Relaxed surfaces of GeSi64 (P-43m)

Miller indices refer to the conventional cell with roughly a = 11.0 Å. A slab's termination, or an adsorbate's site, needn't be the most stable one. Unless it was free, the lattice is the bulk crystal's, which may come from another functional.

A (311) slab (4 Ge and 256 Si atoms), relaxed in r2SCAN with the first 98 atoms held:
260
Lattice="15.4434 0 0 7.7217 25.61 0 0 0 27.0702" pbc="T T F"
Ge 7.722 16.297 11.55
Si 13.516 12.234 11.939
Si 17.371 12.234 11.939
Si 3.869 5.8 11.954
Si 7.722 5.822 11.959
Si 11.575 5.8 11.954
Si 15.443 5.796 11.961
Si 5.794 12.199 11.956
Si 9.649 12.199 11.956
Si 11.602 18.63 11.977
Si 15.443 18.603 11.967
Si 19.285 18.63 11.977
Si 7.722 18.763 11.986
Si 9.65 25.029 11.963
Si 13.491 25.033 11.972
Si 17.396 25.033 11.972
Si 21.237 25.029 11.963
Si 3.959 8.119 12.311
Si 11.485 8.119 12.311
Si 15.443 8.127 12.328
Si 1.927 1.743 12.375
Si 5.788 1.749 12.372
Si 9.655 1.749 12.372
Si 13.516 1.743 12.375
Si 7.722 8.147 12.369
Si 5.756 14.519 12.388
Si 9.687 14.519 12.388
Si 13.516 14.554 12.372
Si 17.371 14.554 12.372
Si 11.583 20.955 12.377
Si 19.304 20.955 12.377
Si 7.722 21.072 12.394
Si 15.443 20.895 12.478
Si 13.399 8.696 13.535
Si 17.488 8.696 13.535
Si 3.853 2.335 13.587
Si 7.722 2.343 13.588
Si 11.59 2.335 13.587
Si 15.443 2.325 13.608
Si 5.814 8.733 13.613
Si 9.629 8.733 13.613
Si 11.602 15.142 13.621
Si 19.285 15.142 13.621
Si 15.443 15.152 13.594
Si 9.667 21.55 13.619
Si 13.498 21.535 13.626
Si 17.389 21.535 13.626
Si 21.22 21.55 13.619
Si 7.722 15.064 13.729
Si 15.443 4.649 14.018
Si 3.861 4.655 14.016
Si 7.722 4.66 14.013
Si 11.583 4.655 14.016
Si 5.794 11.056 14.021
Si 9.649 11.056 14.021
Si 13.478 11.091 14.005
Si 17.409 11.091 14.005
Si 11.589 17.463 14.023
Si 15.443 17.463 14.024
Si 19.298 17.463 14.023
Si 9.649 23.867 14.018
Si 13.51 23.861 14.021
Si 17.377 23.861 14.021
Si 21.238 23.867 14.018
Si 7.722 17.483 14.065
Ge 15.443 9.313 14.843
Si 1.928 5.214 15.248
Si 5.794 5.249 15.232
Si 9.649 5.249 15.232
Si 13.516 5.214 15.248
Si 11.575 24.426 15.246
Si 19.312 24.426 15.246
Si 3.88 11.645 15.27
Si 7.722 11.618 15.259
Si 11.563 11.645 15.27
Si 15.443 11.778 15.279
Si 5.769 18.048 15.265
Si 9.674 18.048 15.265
Si 13.515 18.044 15.256
Si 17.372 18.044 15.256
Si 7.722 24.447 15.252
Si 15.443 24.421 15.253
Si 3.763 1.135 15.603
Si 7.722 1.143 15.621
Si 11.68 1.135 15.603
Si 15.443 1.162 15.661
Si 13.478 7.535 15.681
Si 17.409 7.535 15.681
Si 5.794 7.569 15.665
Si 9.649 7.569 15.665
Si 11.583 13.971 15.669
Si 19.304 13.971 15.669
Si 15.443 14.087 15.687
Si 9.655 20.374 15.665
Si 13.516 20.369 15.667
Si 17.37 20.369 15.667
Si 21.232 20.374 15.665
Si 7.722 13.91 15.77
Si 14.79 3.487 7.027
Si 5.067 9.85 7.032
Si 12.797 9.842 7.038
Si 12.32 16.292 6.977
Si 21.947 22.656 7.037
Si 7.031 3.453 7.054
Si 6.943 16.253 7.068
Si 16.73 22.623 7.076
Si 3.923 5.921 7.206
Si 11.643 5.929 7.222
Si 9.674 12.325 7.221
Si 17.379 12.327 7.151
Si 19.316 18.825 7.231
Si 13.568 25.287 7.176
Si 15.468 18.727 7.306
Si 9.663 25.153 7.302
Si 4.758 3.843 7.642
Si 12.515 3.863 7.619
Si 10.527 10.244 7.614
Si 18.238 10.245 7.584
Si 14.583 16.664 7.617
Si 20.131 16.732 7.626
Si 8.777 23.087 7.616
Ge 14.401 23.141 7.578
Si 7.635 5.476 7.907
Si 15.367 5.507 7.898
Si 5.704 11.866 7.873
Si 13.407 11.859 7.897
Si 7.605 18.257 7.894
Si 11.72 18.292 7.885
Si 17.294 24.653 7.908
Si 21.387 24.674 7.894
Si 2.025 6.297 8.6
Si 9.734 6.286 8.602
Si 7.774 12.673 8.618
Si 15.496 12.683 8.59
Si 19.191 12.839 8.6
Si 11.48 12.887 8.636
Si 9.647 19.137 8.596
Si 17.403 19.119 8.625
Si 13.634 19.326 8.642
Si 21.151 19.334 8.62
Si 11.644 25.498 8.59
Si 0.112 0.134 8.655
Si 7.653 0.068 8.685
Si 5.703 6.488 8.661
Si 13.429 6.496 8.669
Si 19.342 25.529 8.652
Si 9.625 8.632 9.035
Si 7.651 15.038 8.971
Si 19.182 15.133 9.023
Si 11.707 15.189 8.981
Si 9.661 21.481 9.048
Si 3.869 2.227 9.07
Si 11.608 2.269 9.063
Si 7.683 2.386 9.075
Si 15.418 2.431 9.067
Si 17.374 8.641 9.051
Si 5.738 8.795 9.059
Si 13.449 8.8 9.075
Si 15.412 15.026 9.052
Si 17.327 21.463 9.077
Si 21.273 21.623 9.083
Si 13.551 21.592 9.178
Si 9.724 15.693 10.165
Si 1.942 2.923 10.283
Si 5.785 2.907 10.348
Si 9.657 2.901 10.275
Si 3.837 9.329 10.319
Si 7.711 9.303 10.275
Si 11.537 9.333 10.317
Si 15.441 9.318 10.254
Si 5.671 15.674 10.255
Si 13.528 15.726 10.345
Si 17.309 15.729 10.299
Si 11.565 22.132 10.312
Si 19.283 22.116 10.272
Si 7.742 22.15 10.326
Si 13.524 2.911 10.356
Si 15.488 22.09 10.449
Si 1.948 5.239 10.72
Si 5.802 5.249 10.714
Si 9.656 5.219 10.718
Si 13.51 5.257 10.719
Si 7.73 11.617 10.724
Si 15.453 11.631 10.714
Si 3.858 11.671 10.697
Si 11.578 11.672 10.705
Si 5.769 18.102 10.685
Si 9.686 18.072 10.721
Si 13.51 18.077 10.703
Si 17.363 18.05 10.712
Si 7.722 24.49 10.707
Si 11.573 24.459 10.708
Si 15.461 24.448 10.759
Si 19.305 24.423 10.759
Si 5.767 1.663 16.786
Si 9.727 1.728 16.849
Si 19.291 20.91 16.838
Si 7.747 21.036 16.847
Si 13.527 1.587 16.945
Si 7.717 8.041 16.93
Si 3.912 8.196 16.949
Si 11.564 8.249 16.927
Si 13.515 14.515 16.921
Si 5.785 14.634 16.916
Si 9.668 14.702 16.919
Si 17.4 14.697 16.926
Si 11.58 20.954 16.899
Si 15.421 21.038 16.927
Si 1.934 1.731 16.961
Si 15.419 7.993 17.041
Si 5.771 3.962 17.184
Si 13.363 3.917 17.335
Si 1.869 4.099 17.337
Si 9.605 4.082 17.314
Si 7.813 10.356 17.345
Si 13.407 16.815 17.321
Si 11.756 23.242 17.342
Si 19.33 23.195 17.254
Si 7.748 23.343 17.322
Si 15.537 10.387 17.369
Si 3.793 10.551 17.359
Si 11.506 10.589 17.381
Si 5.747 16.959 17.38
Si 17.487 17.042 17.404
Si 9.617 17.053 17.405
Si 15.316 23.393 17.385
Si 3.899 4.985 18.063
Si 15.273 4.952 18.104
Si 5.869 11.348 18.086
Si 13.593 11.392 18.076
Si 15.363 17.775 18.08
Si 9.805 24.233 18.058
Si 17.406 24.203 18.073
Si 12.394 6.594 18.343
Si 8.802 13.058 18.311
Si 16.488 13.06 18.315
Si 6.778 6.475 18.428
Si 12.443 19.368 18.355
Si 12.592 0.036 18.506
Si 7.606 4.299 18.654
Si 11.52 4.519 18.66
Si 17.348 10.98 18.745
Si 7.64 17.517 18.664
Si 19.968 19.728 18.718
Si 7.043 19.783 18.677
Si 21.231 23.456 18.659
Si 5.028 0.506 18.832
Si 9.605 10.952 18.776
Si 6.519 13.393 18.789
Si 11.584 17.298 18.758
Si 19.369 17.426 18.846
Si 14.723 19.801 18.837
Si 13.471 23.827 18.843
Si 10.308 0.613 18.909
Si 4.53 6.989 18.922
Si 14.22 13.416 18.91
Si 2.588 0.643 18.976
Si 14.66 6.946 19.041
Ge 7.083 1.736 19.096
Si 21.201 21.297 19.972

A (111) slab (2 Ge and 128 Si atoms), relaxed in r2SCAN with the first 49 atoms held:
130
Lattice="15.4434 0 0 7.7217 13.3744 0 0 0 25.737" pbc="T T F"
Si 7.722 0.113 11.639
Si 3.959 6.631 11.639
Si 11.485 6.631 11.639
Si 15.443 6.647 11.65
Si 13.478 10.051 11.65
Si 17.409 10.051 11.65
Si 3.861 0.003 11.681
Si 11.583 0.003 11.681
Si 1.933 3.342 11.681
Si 5.795 3.346 11.676
Si 9.649 3.346 11.676
Si 13.51 3.342 11.681
Si 7.722 6.683 11.676
Si 5.794 10.029 11.681
Si 9.649 10.029 11.681
Si 0 0 11.798
Si 13.399 7.736 12.42
Si 17.488 7.736 12.42
Si 15.443 11.277 12.42
Si 1.945 1.123 12.482
Si 5.776 1.132 12.47
Si 9.667 1.132 12.47
Si 13.498 1.123 12.482
Si 3.869 4.436 12.47
Si 11.575 4.436 12.47
Si 15.443 4.436 12.478
Si 7.722 4.458 12.464
Si 5.814 7.806 12.47
Si 9.629 7.806 12.47
Si 7.722 11.128 12.482
Si 11.563 11.156 12.478
Si 19.324 11.156 12.478
Ge 15.443 8.916 13.255
Si 1.927 1.113 14.834
Si 5.788 1.116 14.829
Si 9.655 1.116 14.829
Si 13.516 1.113 14.834
Si 3.861 4.455 14.829
Si 7.722 4.458 14.823
Si 11.583 4.455 14.829
Si 15.443 4.451 14.833
Si 5.794 7.803 14.829
Si 9.649 7.803 14.829
Si 7.722 11.149 14.834
Si 11.576 11.149 14.833
Si 19.31 11.149 14.833
Si 13.478 7.781 14.86
Si 17.409 7.781 14.86
Si 15.443 11.186 14.86
Ge 0 0 7.078
Si 15.443 8.916 8.135
Si 3.854 2.225 8.164
Si 11.59 2.225 8.164
Si 7.722 8.924 8.164
Si 15.443 2.125 8.614
Si 9.562 12.312 8.614
Si 21.324 12.312 8.614
Si 13.568 5.517 8.875
Si 17.318 5.517 8.875
Si 11.562 8.992 8.875
Si 19.325 8.992 8.875
Si 13.437 12.24 8.875
Si 17.45 12.24 8.875
Si 7.722 2.258 9.022
Si 5.816 5.558 9.022
Si 9.627 5.558 9.022
Si 11.609 6.703 9.241
Si 19.278 6.703 9.241
Si 15.443 13.344 9.241
Si 3.788 0.132 9.28
Si 11.655 0.132 9.28
Si 2.008 3.215 9.28
Si 13.435 3.215 9.28
Si 5.652 3.263 9.304
Si 9.792 3.263 9.304
Si 7.722 6.848 9.304
Si 15.443 6.819 9.252
Si 5.942 10.028 9.28
Si 9.502 10.028 9.28
Si 13.627 9.965 9.252
Si 17.26 9.965 9.252
Si 0 0 9.579
Si 3.855 2.226 15.605
Si 7.722 2.217 15.635
Si 11.588 2.226 15.605
Si 15.443 2.227 15.621
Si 13.513 5.543 15.627
Si 17.374 5.543 15.627
Si 5.781 5.579 15.635
Si 9.663 5.579 15.635
Si 7.722 8.923 15.605
Si 11.557 8.931 15.627
Si 19.33 8.931 15.627
Si 9.65 12.261 15.621
Si 13.487 12.274 15.627
Si 17.399 12.274 15.627
Si 21.236 12.261 15.621
Si 15.443 8.916 15.786
Si 15.443 2.087 18.019
Si 3.993 2.305 17.986
Si 11.451 2.305 17.986
Si 7.722 2.367 18.034
Si 5.911 5.504 18.034
Si 9.533 5.504 18.034
Si 13.623 5.645 18.017
Si 17.264 5.645 18.017
Si 7.722 8.764 17.986
Si 11.7 8.975 18.017
Si 19.187 8.975 18.017
Si 13.521 12.129 18.017
Si 17.366 12.129 18.017
Si 9.529 12.331 18.019
Si 21.358 12.331 18.019
Si 7.722 0.055 18.197
Si 3.908 6.66 18.197
Si 11.535 6.66 18.197
Si 15.443 8.916 18.201
Si 3.862 0.005 18.279
Si 11.581 0.005 18.279
Si 1.935 3.342 18.279
Si 13.508 3.342 18.279
Si 5.795 10.027 18.279
Si 9.649 10.027 18.279
Si 5.818 3.359 19.035
Si 9.625 3.359 19.035
Si 7.722 6.656 19.035
Si 15.443 6.723 19.07
Si 13.544 10.013 19.07
Si 17.343 10.013 19.07
Si 0 0 19.155

A (110) slab (2 Ge and 128 Si atoms), relaxed in r2SCAN with the first 65 atoms held:
130
Lattice="10.9201 0 0 0 15.4434 0 0 0 27.4356" pbc="T T F"
Si 2.799 0 10.713
Si 8.186 0 10.805
Si 4.111 1.945 10.803
Si 9.54 1.928 10.792
Si 2.734 3.861 10.811
Si 8.186 3.861 10.811
Si 4.111 5.776 10.819
Si 9.54 5.794 10.83
Si 8.186 7.722 10.817
Si 9.54 9.649 10.83
Si 4.111 9.667 10.819
Si 2.734 11.583 10.811
Si 8.186 11.583 10.811
Si 4.111 13.498 10.803
Si 9.54 13.516 10.792
Si 2.799 7.722 10.909
Si 1.446 0 12.627
Si 6.813 0 12.719
Si 5.46 1.933 12.738
Si 0 1.966 12.706
Si 1.381 3.88 12.744
Si 6.809 3.869 12.726
Si 0 5.794 12.744
Si 5.46 5.795 12.745
Si 6.823 7.722 12.744
Si 0 9.649 12.744
Si 5.46 9.649 12.745
Si 1.381 11.563 12.744
Si 6.809 11.575 12.726
Si 0 13.478 12.706
Si 5.46 13.51 12.738
Si 1.36 7.722 12.764
Ge 0 0 14.672
Si 2.78 0 14.672
Si 8.14 0 14.672
Si 4.107 1.952 14.672
Si 9.475 2.044 14.672
Si 2.734 3.867 14.672
Si 8.121 3.959 14.672
Si 4.097 5.794 14.672
Si 9.56 5.814 14.672
Si 2.735 7.722 14.672
Si 8.185 7.722 14.672
Si 4.097 9.65 14.672
Si 9.56 9.629 14.672
Si 8.121 11.485 14.672
Si 2.734 11.576 14.672
Si 9.475 13.399 14.672
Si 4.107 13.491 14.672
Si 6.813 0 16.624
Si 5.46 1.933 16.605
Si 0 1.966 16.637
Si 1.381 3.88 16.599
Si 6.809 3.869 16.617
Si 0 5.794 16.599
Si 5.46 5.795 16.599
Si 1.36 7.722 16.579
Si 6.823 7.722 16.6
Si 0 9.649 16.599
Si 5.46 9.649 16.599
Si 1.381 11.563 16.599
Si 6.809 11.575 16.617
Si 0 13.478 16.637
Si 5.46 13.51 16.605
Si 1.446 0 16.716
Ge 0.224 7.722 5.502
Si 4.349 1.906 6.736
Si 4.349 13.537 6.736
Si 7.913 0 6.759
Si 8.273 3.969 6.834
Si 8.273 11.474 6.834
Si 9.776 5.927 6.917
Si 2.381 7.722 6.938
Si 9.776 9.516 6.917
Si 3.814 5.849 7.179
Si 3.814 9.595 7.179
Si 3.078 3.725 7.444
Si 3.078 11.718 7.444
Si 3.232 0 7.457
Si 9.093 1.911 7.455
Si 9.093 13.532 7.455
Si 8.558 7.722 7.586
Si 1.365 0 8.831
Si 5.476 1.961 8.843
Si 6.9 3.876 8.795
Si 6.9 11.568 8.795
Si 5.476 13.482 8.843
Si 6.823 0 8.866
Si 0.014 1.909 8.863
Si 1.297 3.862 8.909
Si 5.449 5.766 8.859
Si 6.719 7.722 8.944
Si 5.449 9.677 8.859
Si 1.297 11.582 8.909
Si 0.014 13.535 8.863
Si 0.015 5.838 8.957
Si 0.015 9.605 8.957
Si 1.404 7.722 9.065
Si 8.232 0 18.521
Si 2.797 3.869 18.512
Si 8.244 3.872 18.507
Si 2.774 7.722 18.495
Si 8.252 7.722 18.504
Si 2.797 11.574 18.512
Si 8.244 11.571 18.507
Si 2.878 0 18.619
Si 9.569 1.931 18.593
Si 4.178 1.961 18.593
Si 4.136 5.804 18.559
Si 9.604 5.795 18.567
Si 4.136 9.639 18.559
Si 9.604 9.649 18.567
Si 4.178 13.482 18.593
Si 9.569 13.513 18.593
Si 0.964 0 19.909
Si 6.405 0 19.934
Si 0.957 3.881 19.903
Si 6.416 3.862 19.92
Si 0.954 7.722 19.911
Si 6.418 7.722 19.905
Si 0.957 11.562 19.903
Si 6.416 11.582 19.92
Si 10.802 1.938 20.607
Si 5.316 5.796 20.622
Si 10.773 5.797 20.637
Si 5.316 9.647 20.622
Si 10.773 9.647 20.637
Si 10.802 13.506 20.607
Si 5.331 1.939 20.671
Si 5.331 13.504 20.671

A (111) slab (2 Ge and 128 Si atoms), relaxed in r2SCAN with the first 65 atoms held:
130
Lattice="15.4434 0 0 7.7217 13.3744 0 0 0 24.9409" pbc="T T F"
Si 1.966 1.135 10.081
Si 5.794 1.113 10.112
Si 9.649 1.113 10.112
Si 13.478 1.135 10.081
Si 3.861 4.461 10.112
Si 11.583 4.461 10.112
Si 15.443 4.571 10.07
Si 5.788 7.8 10.112
Si 9.655 7.8 10.112
Si 13.516 7.804 10.107
Si 17.37 7.804 10.107
Si 7.722 11.105 10.081
Si 11.68 11.089 10.07
Si 15.443 11.141 10.107
Si 19.206 11.089 10.07
Si 7.722 4.458 10.23
Si 3.88 2.24 10.909
Si 7.722 2.212 10.914
Si 11.563 2.24 10.909
Si 15.443 2.361 10.851
Si 5.776 5.581 10.914
Si 9.667 5.581 10.914
Si 13.498 5.59 10.901
Si 17.389 5.59 10.901
Si 7.722 8.894 10.909
Si 11.59 8.895 10.901
Si 15.443 8.916 10.895
Si 19.296 8.895 10.901
Si 9.766 12.194 10.851
Si 21.121 12.194 10.851
Si 13.536 12.264 10.901
Si 17.351 12.264 10.901
Ge 0 0 11.686
Si 3.867 2.233 13.265
Si 7.722 2.233 13.265
Si 11.576 2.233 13.265
Si 15.443 2.27 13.291
Si 5.795 5.571 13.265
Si 9.649 5.571 13.265
Si 13.51 5.574 13.26
Si 17.377 5.574 13.26
Si 7.722 8.909 13.265
Si 11.583 8.913 13.26
Si 15.443 8.916 13.255
Si 19.304 8.913 13.26
Si 9.687 12.24 13.291
Si 21.2 12.24 13.291
Si 13.516 12.261 13.26
Si 17.371 12.261 13.26
Si 7.722 0.009 14.029
Si 3.869 6.683 14.029
Si 11.575 6.683 14.029
Si 15.443 6.69 14.026
Si 13.516 10.029 14.026
Si 17.371 10.029 14.026
Si 3.88 0.014 14.057
Si 11.563 0.014 14.057
Si 5.794 3.345 14.051
Si 9.65 3.345 14.051
Si 1.952 3.353 14.057
Si 13.491 3.353 14.057
Si 7.722 6.685 14.051
Si 5.794 10.007 14.057
Si 9.649 10.007 14.057
Si 0 0 14.19
Si 0 0 6.591
Si 7.722 0.013 6.583
Si 3.873 6.68 6.583
Si 11.571 6.68 6.583
Si 3.851 0.05 7.227
Si 11.593 0.05 7.227
Si 1.969 3.31 7.227
Si 13.475 3.31 7.227
Si 5.84 10.014 7.227
Si 9.604 10.014 7.227
Si 5.749 3.319 7.467
Si 9.694 3.319 7.467
Si 7.722 6.736 7.467
Si 15.443 6.711 7.465
Si 13.534 10.019 7.465
Si 17.353 10.019 7.465
Si 1.811 1.045 7.703
Si 5.896 1.026 7.729
Si 9.547 1.026 7.729
Si 13.633 1.045 7.703
Si 15.443 4.425 7.672
Si 3.836 4.594 7.729
Si 11.607 4.594 7.729
Si 13.375 7.722 7.733
Si 17.512 7.722 7.733
Si 5.662 7.755 7.729
Si 9.782 7.755 7.729
Si 11.554 11.162 7.672
Si 19.333 11.162 7.672
Si 7.722 11.284 7.703
Si 15.443 11.305 7.733
Si 7.722 4.458 7.824
Si 15.443 6.739 16.34
Si 13.558 10.005 16.34
Si 17.329 10.005 16.34
Si 5.921 3.419 16.442
Si 9.522 3.419 16.442
Si 7.722 6.537 16.442
Si 3.739 0.081 16.455
Si 11.704 0.081 16.455
Si 1.94 3.198 16.455
Si 13.504 3.198 16.455
Si 11.68 6.743 16.47
Si 19.207 6.743 16.47
Si 5.922 10.096 16.455
Si 9.521 10.096 16.455
Si 15.443 13.262 16.47
Si 0 0 16.618
Si 15.443 4.443 16.634
Si 11.57 11.153 16.634
Si 19.317 11.153 16.634
Si 5.781 1.123 16.784
Si 9.662 1.123 16.784
Si 3.863 4.445 16.784
Si 11.58 4.445 16.784
Si 5.803 7.806 16.784
Si 9.64 7.806 16.784
Si 13.648 7.88 17.294
Si 17.238 7.88 17.294
Si 15.443 10.989 17.294
Si 1.892 1.092 17.513
Si 13.551 1.092 17.513
Si 7.722 11.189 17.513
Si 7.722 4.458 17.592
Ge 15.443 8.916 19.007

A (211) slab (3 Ge and 192 Si atoms), relaxed in r2SCAN with the first 65 atoms held:
195
Lattice="15.4434 0 0 0 18.9142 0 0 0 26.1916" pbc="T T F"
Ge 7.722 0 11.43
Si 0 2.343 11.439
Si 3.842 2.371 11.445
Si 11.602 2.371 11.445
Si 7.722 2.504 11.43
Si 3.861 4.731 11.434
Si 11.583 4.731 11.434
Si 7.722 4.848 11.43
Si 0 11.833 11.408
Si 3.869 11.824 11.409
Si 7.722 11.819 11.43
Si 11.575 11.824 11.409
Si 0 14.188 11.423
Si 3.861 14.183 11.427
Si 7.722 14.178 11.43
Si 11.583 14.183 11.427
Si 0 4.689 11.543
Si 1.933 7.879 12.547
Si 5.795 7.884 12.543
Si 9.649 7.884 12.543
Si 13.51 7.879 12.547
Si 5.794 14.949 12.543
Si 9.649 14.949 12.543
Si 1.928 14.98 12.521
Si 13.516 14.98 12.521
Si 1.928 17.34 12.543
Si 13.516 17.34 12.543
Si 1.945 5.52 12.562
Si 5.776 5.532 12.553
Si 9.667 5.532 12.553
Si 13.498 5.52 12.562
Si 5.756 17.309 12.565
Si 9.687 17.309 12.565
Si 0 11.005 13.619
Si 3.959 10.993 13.603
Si 11.485 10.993 13.603
Si 0 18.142 13.642
Si 0 1.579 13.663
Si 3.855 1.579 13.663
Si 7.722 1.605 13.7
Si 11.589 1.579 13.663
Si 0 8.644 13.663
Si 3.869 8.648 13.655
Si 11.575 8.648 13.655
Si 7.722 8.67 13.657
Si 7.722 11.031 13.656
Si 3.842 18.137 13.671
Si 11.602 18.137 13.671
Si 7.722 18.08 13.791
Si 2.044 11.775 14.708
Si 13.399 11.775 14.708
Si 1.928 2.365 14.775
Si 5.769 2.371 14.783
Si 9.674 2.371 14.783
Si 13.515 2.365 14.775
Si 1.927 4.726 14.776
Si 5.788 4.731 14.772
Si 9.655 4.731 14.772
Si 13.516 4.726 14.776
Si 5.814 11.824 14.778
Si 9.629 11.824 14.778
Si 1.966 14.214 14.754
Si 5.794 14.183 14.776
Si 9.649 14.183 14.776
Si 13.478 14.214 14.754
Ge 15.328 6.057 6.574
Si 3.968 11.104 6.744
Si 15.441 1.662 6.781
Si 12.193 8.504 6.983
Si 7.03 8.61 7.049
Si 12.318 18.196 7.037
Si 6.977 18.194 7.101
Si 14.619 8.474 7.18
Si 4.596 18.292 7.209
Si 15.38 10.653 7.357
Si 11.709 1.413 7.541
Si 4.776 9.139 7.541
Si 11.765 10.666 7.541
Si 7.568 10.757 7.515
Si 14.588 18.611 7.537
Si 7.589 1.389 7.636
Si 3.966 1.505 7.6
Si 13.539 14.311 7.719
Si 5.794 14.38 7.748
Si 5.811 5.1 7.819
Si 13.652 2.59 7.996
Si 5.818 2.819 7.981
Si 9.656 4.792 7.972
Si 2 11.619 7.97
Si 9.678 11.67 8.047
Si 5.728 12.059 8.027
Si 1.848 2.43 8.054
Si 9.652 2.438 8.066
Si 1.823 4.845 8.095
Si 13.617 4.932 8.123
Si 13.587 11.984 8.054
Si 1.909 13.901 8.498
Si 9.666 13.974 8.495
Si 3.892 5.514 9.141
Si 3.942 14.872 9.144
Si 11.719 14.874 9.138
Si 15.334 14.895 9.143
Si 3.768 17.229 9.128
Si 11.709 17.247 9.114
Si 7.71 17.268 9.138
Si 7.725 5.506 9.153
Si 11.56 5.52 9.171
Si 3.858 7.857 9.247
Si 7.705 7.86 9.202
Si 11.598 7.874 9.203
Si 7.62 14.894 9.167
Si 0.023 17.266 9.221
Si 0.025 5.518 9.421
Si 15.401 7.871 9.359
Si 5.755 1.619 10.187
Si 9.763 18.07 10.198
Si 1.922 1.608 10.291
Si 9.696 1.599 10.302
Si 13.503 1.62 10.252
Si 1.936 8.71 10.316
Si 5.817 8.689 10.349
Si 9.644 8.659 10.282
Si 13.511 11.038 10.286
Si 1.93 11.066 10.309
Si 5.814 11.07 10.251
Si 1.933 18.149 10.286
Si 5.679 18.059 10.253
Si 13.525 18.137 10.331
Si 13.462 8.681 10.382
Si 9.646 11.012 10.355
Si 0.001 5.534 15.872
Si 3.845 5.477 15.903
Si 7.721 5.516 15.903
Si 11.599 5.474 15.904
Si 0.005 7.898 15.936
Si 3.844 7.856 15.852
Si 7.723 7.881 15.9
Si 11.594 7.851 15.85
Si 7.713 14.894 15.926
Si 15.425 14.924 15.934
Si 3.877 15.001 15.887
Si 11.564 14.994 15.889
Si 0.003 17.335 15.852
Si 3.873 17.362 15.926
Si 11.61 17.356 15.926
Si 7.718 17.266 16.002
Ge 0.001 12.381 16.225
Si 1.748 1.623 17.048
Si 5.934 1.605 17.044
Si 13.659 1.591 17.026
Si 1.972 8.664 17.018
Si 5.777 8.71 16.965
Si 9.668 8.701 16.969
Si 13.474 8.659 17.013
Si 9.844 11.043 17.038
Si 5.62 11.058 17.029
Si 13.574 18.146 17.009
Si 1.923 18.192 16.977
Si 5.813 18.168 17.031
Si 9.68 18.193 17.01
Si 9.469 1.623 17.06
Si 2.073 11.021 17.081
Si 13.389 11.019 17.078
Si 3.847 2.399 17.638
Si 11.576 2.385 17.64
Si 7.739 11.814 17.615
Si 15.435 4.67 18.088
Si 7.714 4.756 18.124
Si 3.823 14.147 18.091
Si 11.563 14.151 18.092
Si 3.931 4.629 18.189
Si 11.493 4.618 18.187
Si 7.842 14.037 18.2
Si 7.693 2.387 18.419
Si 11.614 11.794 18.441
Si 0.112 13.902 18.383
Si 15.414 2.313 18.47
Si 0.013 11.47 18.484
Si 3.861 11.791 18.452
Si 13.627 15.132 18.606
Si 1.016 16.858 18.635
Si 1.982 5.769 18.661
Si 13.44 5.761 18.656
Si 4.891 7.412 18.669
Si 10.542 7.403 18.672
Si 5.868 15.14 18.653
Si 8.794 16.847 18.666
Si 6.509 17.269 19.113
Si 14.198 17.269 19.128
Si 2.616 7.887 19.17
Si 12.817 7.88 19.163
Si 5.795 5.45 19.348
Si 9.634 5.441 19.352
Si 1.97 14.924 19.351
Si 9.695 14.883 19.383
